Relaxed structures from a DFT study of interstitial H at the threading edge (a-type) dislocation in GaN (P63mc)

They can include metastable forms and reference structures, such as a clean host or a free molecule. Learned potentials proposed many of the starting structures, and made any amorphous part.

The defect in the dipole's cell (Ga340HN340, charge +3), relaxed in r2SCAN:
681
Lattice="27.1054 0 -0.0001 1.511 27.6512 -0.0001 0 0 10.3674" pbc="T T T"
Ga 26.247 1.753 -0.001
Ga 2.559 1.936 0
Ga 5.995 2.102 0.003
Ga 0.709 4.492 0
Ga 4.145 4.695 0.019
Ga 7.841 4.714 0.019
Ga 27.196 10.039 0.003
Ga 11.899 10.132 0
Ga 2.995 10.413 0.003
Ga 8.992 10.459 0.002
Ga 5.992 10.66 0.022
Ga 22.58 12.557 -0.001
Ga 25.596 12.749 0
Ga 1.443 13.064 0
Ga 4.449 13.3 0.006
Ga 7.522 13.322 0.006
Ga 24.043 15.434 0.005
Ga 26.991 15.764 0
Ga 2.898 15.987 0.002
Ga 9.051 16.03 0
Ga 5.972 16.075 0.001
Ga 22.486 18.043 0.044
Ga 19.588 18.066 0.01
Ga 25.374 18.478 0.004
Ga 1.296 18.692 0.003
Ga 4.388 18.807 0
Ga 23.491 21.186 0.032
Ga 15.455 21.314 0.005
Ga 26.617 21.362 0.009
Ga 2.698 21.505 -0.001
Ga 21.025 23.674 0.02
Ga 17.496 23.912 0.003
Ga 24.577 23.944 0.008
Ga 27.973 24.124 0.001
Ga 22.718 26.487 -0.001
Ga 15.932 26.667 -0.001
Ga 26.148 26.675 0.001
Ga 2.451 26.853 0
Ga 5.836 26.995 -0.001
Ga 4.615 7.897 0.101
Ga 7.38 7.921 0.102
N 19.523 7.004 1.948
N 22.737 7.026 1.949
N 16.318 7.069 1.949
N 2.116 7.361 1.946
N 9.868 7.415 1.945
N 5.212 7.798 1.926
N 6.782 7.81 1.926
N 17.975 9.809 1.939
N 21.079 9.773 1.939
N 14.9 9.948 1.941
N 24.176 9.852 1.941
N 27.22 10.047 1.944
N 11.87 10.141 1.944
N 3.041 10.377 1.927
N 8.939 10.422 1.927
N 5.988 10.659 1.928
N 19.526 12.553 1.93
N 22.576 12.575 1.932
N 16.5 12.697 1.935
N 25.586 12.768 1.938
N 13.507 12.912 1.939
N 1.437 13.067 1.937
N 10.533 13.138 1.936
N 4.438 13.3 1.936
N 7.527 13.321 1.935
N 21.038 15.285 1.915
N 18.044 15.421 1.929
N 24.028 15.465 1.935
N 15.081 15.682 1.936
N 26.976 15.782 1.94
N 12.087 15.881 1.937
N 2.887 15.995 1.939
N 9.059 16.037 1.938
N 5.971 16.075 1.94
N 19.573 18.099 1.916
N 22.493 18.115 1.936
N 16.686 18.439 1.929
N 25.372 18.497 1.941
N 13.677 18.624 1.938
N 1.292 18.7 1.943
N 4.387 18.808 1.943
N 7.511 18.827 1.942
N 10.62 18.763 1.941
N 18.555 21.149 1.933
N 9.108 21.546 1.949
N 12.298 21.456 1.948
N 5.904 21.56 1.95
N 19.52 1.526 1.961
N 16.192 1.584 1.962
N 22.856 1.571 1.962
N 12.815 1.748 1.962
N 26.252 1.728 1.963
N 2.562 1.912 1.966
N 9.419 1.928 1.966
N 5.994 2.09 1.978
N 17.881 4.274 1.955
N 21.164 4.26 1.955
N 24.473 4.332 1.958
N 14.584 4.369 1.958
N 0.735 4.495 1.966
N 11.237 4.536 1.966
N 4.174 4.704 1.985
N 7.811 4.725 1.985
N 25.965 7.14 1.952
N 13.109 7.209 1.951
N 23.509 21.177 1.959
N 15.46 21.308 1.956
N 26.609 21.35 1.959
N 2.695 21.493 1.951
N 21.032 23.626 1.987
N 17.499 23.886 1.966
N 24.571 23.905 1.97
N 14.123 24.072 1.957
N 27.968 24.091 1.96
N 4.205 24.233 1.958
N 10.801 24.22 1.957
N 7.507 24.277 1.957
N 19.349 26.453 1.969
N 22.715 26.454 1.97
N 15.935 26.638 1.963
N 26.145 26.639 1.964
N 2.448 26.82 1.962
N 12.548 26.821 1.961
N 5.833 26.974 1.965
N 9.178 26.974 1.965
Ga 19.908 19.939 2.448
Ga 22.153 19.959 2.465
Ga 17.85 0.667 2.588
Ga 21.19 0.667 2.589
Ga 14.473 0.825 2.591
Ga 24.583 0.824 2.592
Ga 0.885 0.999 2.595
Ga 11.087 1.002 2.594
Ga 4.307 1.166 2.595
Ga 7.682 1.168 2.595
Ga 16.22 3.432 2.589
Ga 19.519 3.374 2.588
Ga 22.825 3.416 2.589
Ga 12.888 3.582 2.593
Ga 26.177 3.558 2.594
Ga 2.472 3.734 2.606
Ga 9.509 3.752 2.605
Ga 5.995 3.948 2.618
Ga 17.908 6.116 2.587
Ga 21.133 6.101 2.588
Ga 14.688 6.21 2.589
Ga 24.369 6.169 2.59
Ga 0.517 6.32 2.598
Ga 11.459 6.367 2.596
Ga 3.779 6.484 2.626
Ga 8.214 6.509 2.625
Ga 19.519 8.841 2.588
Ga 16.401 8.91 2.589
Ga 22.649 8.861 2.59
Ga 25.755 8.975 2.595
Ga 13.326 9.054 2.593
Ga 1.696 9.188 2.607
Ga 10.299 9.252 2.606
Ga 4.603 9.598 2.638
Ga 7.389 9.617 2.637
Ga 17.978 11.64 2.587
Ga 21.056 11.6 2.587
Ga 24.131 11.682 2.591
Ga 14.944 11.793 2.588
Ga 27.152 11.894 2.595
Ga 11.95 12.001 2.591
Ga 3.004 12.216 2.601
Ga 8.98 12.262 2.6
Ga 5.989 12.439 2.61
Ga 19.509 14.367 2.583
Ga 22.575 14.389 2.587
Ga 16.493 14.531 2.584
Ga 25.589 14.599 2.591
Ga 13.523 14.765 2.585
Ga 1.441 14.905 2.593
Ga 10.532 14.978 2.59
Ga 4.448 15.116 2.597
Ga 7.51 15.138 2.596
Ga 21.032 17.076 2.572
Ga 18.043 17.242 2.577
Ga 24.032 17.281 2.596
Ga 15.121 17.531 2.581
Ga 26.95 17.621 2.591
Ga 12.109 17.722 2.586
Ga 2.869 17.822 2.593
Ga 5.956 17.902 2.591
Ga 9.052 17.866 2.59
Ga 16.95 20.262 2.586
Ga 25.12 20.313 2.607
Ga 1.144 20.526 2.592
Ga 13.832 20.456 2.586
Ga 4.32 20.637 2.589
Ga 10.681 20.594 2.586
Ga 7.505 20.658 2.587
Ga 19.141 22.912 2.583
Ga 22.919 22.941 2.593
Ga 15.744 23.128 2.582
Ga 26.334 23.169 2.586
Ga 2.573 23.321 2.587
Ga 12.423 23.286 2.584
Ga 5.868 23.392 2.587
Ga 9.141 23.378 2.586
Ga 21.029 25.539 2.587
Ga 17.593 25.719 2.59
Ga 24.476 25.736 2.593
Ga 14.2 25.902 2.589
Ga 27.89 25.919 2.591
Ga 4.17 26.067 2.59
Ga 7.506 26.114 2.59
Ga 10.835 26.056 2.589
N 19.519 3.391 4.549
N 22.829 3.438 4.55
N 16.216 3.45 4.549
N 17.91 6.122 4.54
N 21.129 6.108 4.541
N 14.705 6.213 4.54
N 24.353 6.178 4.541
N 0.458 6.323 4.544
N 11.523 6.365 4.543
N 3.574 6.493 4.538
N 8.425 6.514 4.537
N 19.516 8.836 4.532
N 16.4 8.9 4.532
N 22.647 8.857 4.533
N 13.335 9.037 4.534
N 25.748 8.964 4.534
N 1.672 9.164 4.54
N 10.325 9.221 4.539
N 4.543 9.542 4.527
N 7.45 9.559 4.527
N 17.966 11.624 4.525
N 21.058 11.587 4.526
N 24.145 11.666 4.529
N 14.933 11.776 4.529
N 27.165 11.876 4.534
N 11.938 11.974 4.534
N 3.008 12.193 4.53
N 8.976 12.236 4.529
N 5.99 12.38 4.525
N 19.5 14.341 4.516
N 22.59 14.362 4.519
N 16.488 14.52 4.523
N 25.596 14.591 4.53
N 13.513 14.743 4.53
N 1.448 14.889 4.531
N 10.52 14.958 4.53
N 4.454 15.088 4.529
N 7.5 15.109 4.529
N 21.041 17.001 4.491
N 18.076 17.24 4.51
N 23.998 17.285 4.528
N 15.143 17.516 4.53
N 26.925 17.612 4.537
N 12.115 17.708 4.533
N 2.86 17.809 4.535
N 5.95 17.89 4.534
N 9.047 17.851 4.533
N 20.245 19.856 4.521
N 21.813 19.869 4.528
N 17.121 20.251 4.545
N 13.89 20.451 4.543
N 28.19 20.523 4.547
N 4.3 20.638 4.542
N 10.696 20.592 4.541
N 7.502 20.659 4.541
N 2.561 23.337 4.55
N 12.432 23.299 4.548
N 5.864 23.407 4.547
N 9.142 23.392 4.547
N 17.845 0.692 4.556
N 21.195 0.693 4.556
N 14.469 0.851 4.554
N 24.586 0.853 4.555
N 0.89 1.036 4.557
N 11.081 1.034 4.557
N 4.313 1.209 4.564
N 7.674 1.209 4.564
N 12.885 3.603 4.552
N 26.18 3.585 4.553
N 2.476 3.769 4.566
N 9.506 3.783 4.566
N 5.995 4.028 4.587
N 24.945 20.306 4.563
N 19.203 22.935 4.557
N 22.864 22.956 4.566
N 15.773 23.136 4.55
N 26.306 23.179 4.553
N 21.031 25.571 4.566
N 17.6 25.738 4.559
N 24.47 25.755 4.561
N 14.202 25.925 4.553
N 27.887 25.947 4.555
N 4.172 26.098 4.555
N 7.505 26.14 4.554
N 10.83 26.083 4.554
Ga 4.881 7.72 5.105
Ga 7.116 7.737 5.106
Ga 19.645 18.092 5.131
Ga 22.412 18.113 5.141
Ga 19.519 1.548 5.18
Ga 16.19 1.608 5.18
Ga 22.857 1.598 5.181
Ga 12.821 1.765 5.182
Ga 26.246 1.75 5.183
Ga 2.555 1.929 5.187
Ga 9.427 1.94 5.186
Ga 5.995 2.107 5.186
Ga 17.882 4.287 5.177
Ga 21.16 4.274 5.178
Ga 24.461 4.347 5.179
Ga 14.595 4.38 5.177
Ga 0.707 4.499 5.18
Ga 11.266 4.536 5.178
Ga 4.125 4.715 5.195
Ga 7.864 4.734 5.195
Ga 19.521 7.007 5.176
Ga 22.717 7.029 5.177
Ga 16.335 7.07 5.176
Ga 25.906 7.14 5.178
Ga 13.17 7.207 5.176
Ga 1.943 7.349 5.192
Ga 10.046 7.401 5.191
Ga 17.973 9.8 5.178
Ga 21.073 9.764 5.179
Ga 24.163 9.843 5.182
Ga 14.913 9.94 5.178
Ga 27.19 10.043 5.185
Ga 11.902 10.133 5.183
Ga 3.002 10.386 5.191
Ga 8.981 10.429 5.189
Ga 5.991 10.599 5.186
Ga 19.517 12.532 5.177
Ga 22.579 12.554 5.18
Ga 16.495 12.686 5.176
Ga 25.588 12.759 5.181
Ga 13.504 12.897 5.178
Ga 1.44 13.064 5.184
Ga 10.534 13.133 5.182
Ga 4.449 13.284 5.188
Ga 7.52 13.305 5.188
Ga 21.037 15.242 5.178
Ga 18.049 15.411 5.167
Ga 24.02 15.454 5.176
Ga 15.077 15.664 5.176
Ga 26.981 15.77 5.183
Ga 12.082 15.868 5.18
Ga 2.895 15.984 5.185
Ga 9.051 16.026 5.183
Ga 5.971 16.069 5.185
Ga 16.726 18.417 5.178
Ga 25.335 18.48 5.19
Ga 13.696 18.608 5.179
Ga 1.277 18.69 5.185
Ga 4.381 18.805 5.184
Ga 7.509 18.825 5.182
Ga 10.623 18.754 5.181
Ga 18.849 21.108 5.153
Ga 23.203 21.134 5.161
Ga 15.556 21.297 5.161
Ga 26.519 21.348 5.168
Ga 2.667 21.499 5.18
Ga 9.115 21.549 5.179
Ga 12.328 21.455 5.176
Ga 5.897 21.566 5.18
Ga 21.027 23.697 5.188
Ga 17.518 23.895 5.183
Ga 24.552 23.917 5.187
Ga 14.134 24.084 5.179
Ga 27.958 24.11 5.182
Ga 4.202 24.249 5.181
Ga 10.804 24.232 5.179
Ga 7.507 24.289 5.18
Ga 19.343 26.488 5.181
Ga 22.717 26.491 5.182
Ga 15.937 26.661 5.182
Ga 26.142 26.667 5.184
Ga 2.446 26.845 5.183
Ga 12.55 26.84 5.182
Ga 5.836 26.992 5.183
Ga 9.175 26.99 5.182
N 19.52 1.524 7.145
N 16.192 1.582 7.146
N 22.856 1.569 7.146
N 12.816 1.745 7.147
N 26.251 1.725 7.147
N 17.881 4.273 7.139
N 21.164 4.258 7.139
N 24.473 4.33 7.142
N 14.584 4.367 7.142
N 0.734 4.491 7.148
N 11.238 4.533 7.148
N 19.523 7.002 7.132
N 22.736 7.024 7.133
N 16.319 7.068 7.133
N 25.962 7.138 7.137
N 13.112 7.208 7.137
N 17.975 9.807 7.123
N 21.079 9.77 7.123
N 24.175 9.85 7.125
N 14.902 9.948 7.125
N 27.217 10.047 7.129
N 11.872 10.142 7.129
N 3.037 10.379 7.123
N 8.941 10.423 7.121
N 5.988 10.662 7.104
N 19.526 12.546 7.113
N 22.576 12.568 7.116
N 16.502 12.697 7.117
N 25.583 12.768 7.121
N 13.508 12.914 7.123
N 1.434 13.069 7.122
N 10.534 13.139 7.121
N 4.437 13.303 7.118
N 7.527 13.324 7.118
N 21.038 15.268 7.103
N 18.05 15.412 7.101
N 24.017 15.46 7.109
N 15.087 15.684 7.12
N 26.968 15.785 7.125
N 12.09 15.883 7.121
N 2.883 15.997 7.122
N 9.06 16.038 7.121
N 5.97 16.077 7.123
N 19.603 18.065 7.058
N 22.449 18.099 7.079
N 16.706 18.439 7.122
N 25.347 18.497 7.132
N 13.686 18.625 7.121
N 1.282 18.702 7.126
N 4.383 18.808 7.126
N 7.511 18.828 7.126
N 10.623 18.763 7.124
N 18.66 21.137 7.088
N 23.379 21.157 7.108
N 15.466 21.32 7.109
N 26.599 21.363 7.116
N 2.69 21.495 7.13
N 9.109 21.546 7.13
N 12.301 21.458 7.126
N 5.902 21.56 7.131
N 17.51 23.869 7.15
N 14.124 24.072 7.14
N 27.966 24.09 7.142
N 4.204 24.232 7.141
N 10.801 24.22 7.139
N 7.507 24.277 7.14
N 15.938 26.633 7.146
N 26.142 26.633 7.147
N 2.447 26.821 7.146
N 12.548 26.822 7.145
N 5.833 26.974 7.149
N 9.177 26.975 7.148
N 2.563 1.916 7.154
N 9.418 1.931 7.154
N 5.994 2.091 7.162
N 4.173 4.713 7.167
N 7.813 4.733 7.167
N 2.11 7.355 7.153
N 9.874 7.409 7.153
N 5.215 7.803 7.155
N 6.777 7.815 7.155
N 21.032 23.621 7.173
N 24.559 23.884 7.154
N 19.35 26.45 7.153
N 22.713 26.45 7.154
Ga 17.85 0.666 7.773
Ga 21.19 0.665 7.773
Ga 14.474 0.822 7.774
Ga 24.582 0.82 7.774
Ga 0.887 1.002 7.777
Ga 11.085 1.004 7.776
Ga 4.307 1.168 7.776
Ga 7.682 1.169 7.776
Ga 16.22 3.43 7.772
Ga 19.519 3.373 7.772
Ga 22.826 3.415 7.773
Ga 12.887 3.581 7.774
Ga 26.179 3.558 7.775
Ga 2.479 3.746 7.782
Ga 9.502 3.764 7.781
Ga 5.995 3.954 7.784
Ga 17.908 6.115 7.771
Ga 21.133 6.099 7.771
Ga 14.688 6.209 7.77
Ga 24.37 6.168 7.772
Ga 0.524 6.319 7.764
Ga 11.454 6.366 7.762
Ga 3.833 6.526 7.767
Ga 8.16 6.549 7.767
Ga 19.518 8.839 7.772
Ga 16.401 8.908 7.772
Ga 22.649 8.859 7.773
Ga 25.756 8.973 7.776
Ga 13.326 9.052 7.773
Ga 1.697 9.183 7.779
Ga 10.297 9.246 7.777
Ga 4.61 9.559 7.754
Ga 7.381 9.578 7.753
Ga 17.976 11.636 7.771
Ga 21.056 11.594 7.772
Ga 24.132 11.678 7.775
Ga 14.944 11.792 7.771
Ga 27.152 11.893 7.775
Ga 11.949 12 7.773
Ga 3.006 12.214 7.774
Ga 8.977 12.259 7.772
Ga 5.989 12.433 7.778
Ga 19.505 14.352 7.771
Ga 22.576 14.373 7.776
Ga 16.492 14.525 7.768
Ga 25.587 14.596 7.773
Ga 13.524 14.766 7.769
Ga 1.438 14.907 7.775
Ga 10.532 14.979 7.772
Ga 4.446 15.117 7.777
Ga 7.51 15.138 7.776
Ga 21.029 17.031 7.781
Ga 18.034 17.206 7.769
Ga 24.034 17.249 7.776
Ga 15.121 17.53 7.771
Ga 26.946 17.621 7.78
Ga 12.112 17.723 7.77
Ga 2.865 17.824 7.775
Ga 5.955 17.903 7.774
Ga 9.053 17.866 7.772
Ga 16.898 20.276 7.773
Ga 25.16 20.328 7.773
Ga 1.145 20.529 7.769
Ga 13.828 20.46 7.764
Ga 4.318 20.638 7.769
Ga 10.681 20.595 7.767
Ga 7.505 20.659 7.769
Ga 19.155 22.919 7.792
Ga 22.904 22.95 7.797
Ga 15.742 23.136 7.77
Ga 26.335 23.177 7.775
Ga 2.573 23.322 7.77
Ga 12.422 23.288 7.768
Ga 5.868 23.392 7.77
Ga 9.141 23.379 7.769
Ga 21.029 25.539 7.776
Ga 17.595 25.713 7.771
Ga 24.473 25.729 7.772
Ga 14.199 25.903 7.772
Ga 27.892 25.921 7.773
Ga 4.171 26.068 7.773
Ga 7.506 26.115 7.773
Ga 10.834 26.057 7.772
Ga 19.565 19.731 7.87
Ga 22.464 19.761 7.873
N 17.846 0.688 9.74
N 21.194 0.69 9.74
N 14.467 0.856 9.737
N 24.588 0.859 9.737
N 0.894 1.045 9.74
N 11.077 1.043 9.74
N 4.314 1.213 9.747
N 7.673 1.213 9.747
N 19.518 3.39 9.733
N 22.829 3.439 9.733
N 16.215 3.45 9.733
N 12.882 3.606 9.736
N 26.183 3.588 9.736
N 2.488 3.787 9.749
N 9.493 3.802 9.748
N 17.909 6.122 9.724
N 21.13 6.109 9.724
N 14.7 6.212 9.724
N 24.357 6.177 9.725
N 0.468 6.313 9.719
N 11.511 6.354 9.718
N 3.689 6.506 9.723
N 8.302 6.529 9.723
N 19.516 8.837 9.716
N 16.397 8.899 9.716
N 22.649 8.857 9.717
N 13.325 9.033 9.717
N 25.756 8.961 9.718
N 1.695 9.162 9.722
N 10.304 9.222 9.722
N 4.588 9.565 9.694
N 7.412 9.589 9.693
N 17.967 11.624 9.71
N 21.059 11.589 9.711
N 24.147 11.666 9.713
N 14.927 11.769 9.712
N 27.176 11.867 9.716
N 11.93 11.97 9.717
N 3.02 12.197 9.707
N 8.968 12.243 9.707
N 5.991 12.404 9.7
N 19.5 14.347 9.701
N 22.592 14.369 9.706
N 16.475 14.504 9.705
N 25.612 14.574 9.71
N 13.506 14.737 9.713
N 1.458 14.884 9.714
N 10.516 14.957 9.713
N 4.457 15.095 9.711
N 7.501 15.117 9.711
N 21.044 17.043 9.691
N 18.036 17.201 9.691
N 24.047 17.249 9.699
N 15.117 17.508 9.712
N 26.955 17.602 9.718
N 12.103 17.704 9.715
N 2.872 17.808 9.717
N 5.954 17.891 9.716
N 9.045 17.852 9.716
N 19.748 19.81 9.669
N 22.34 19.84 9.734
N 16.926 20.272 9.716
N 25.129 20.322 9.718
N 1.144 20.526 9.723
N 13.826 20.454 9.72
N 4.317 20.639 9.723
N 10.675 20.593 9.722
N 7.501 20.66 9.723
N 15.746 23.148 9.738
N 26.331 23.189 9.742
N 2.571 23.342 9.733
N 12.421 23.304 9.732
N 5.866 23.41 9.731
N 9.139 23.395 9.73
N 17.592 25.747 9.738
N 24.478 25.768 9.738
N 14.194 25.936 9.736
N 27.894 25.958 9.737
N 4.175 26.103 9.738
N 7.505 26.144 9.737
N 10.827 26.089 9.737
N 5.995 4.028 9.766
N 19.161 22.931 9.754
N 22.91 22.952 9.761
N 21.032 25.554 9.752
H 21.316 20.038 9.889
Ga 19.519 1.547 10.364
Ga 16.19 1.607 10.364
Ga 22.856 1.598 10.365
Ga 12.82 1.767 10.365
Ga 9.423 1.947 10.366
Ga 17.882 4.287 10.361
Ga 21.159 4.274 10.362
Ga 24.461 4.346 10.363
Ga 14.595 4.378 10.362
Ga 11.263 4.529 10.366
Ga 19.521 7.007 10.36
Ga 22.718 7.029 10.361
Ga 16.334 7.069 10.36
Ga 25.907 7.139 10.362
Ga 13.169 7.204 10.36
Ga 1.916 7.342 10.365
Ga 10.075 7.397 10.364
Ga 17.973 9.799 10.362
Ga 21.074 9.765 10.363
Ga 24.166 9.842 10.366
Ga 14.908 9.935 10.362
Ga 19.518 12.535 10.364
Ga 16.489 12.677 10.361
Ga 13.5 12.893 10.361
Ga 10.533 13.136 10.365
Ga 21.036 15.256 10.365
Ga 18.03 15.394 10.365
Ga 15.07 15.658 10.359
Ga 12.078 15.867 10.363
Ga 16.695 18.418 10.354
Ga 13.678 18.61 10.363
Ga 7.509 18.827 10.366
Ga 10.616 18.756 10.365
Ga 18.616 21.126 10.36
Ga 12.294 21.461 10.364
Ga 5.904 21.569 10.365
Ga 9.106 21.552 10.364
Ga 14.118 24.098 10.365
Ga 10.798 24.238 10.364
Ga 4.208 24.255 10.365
Ga 7.507 24.293 10.364
Ga 19.342 26.483 10.365
Ga 12.545 26.848 10.366
Ga 9.175 26.993 10.366
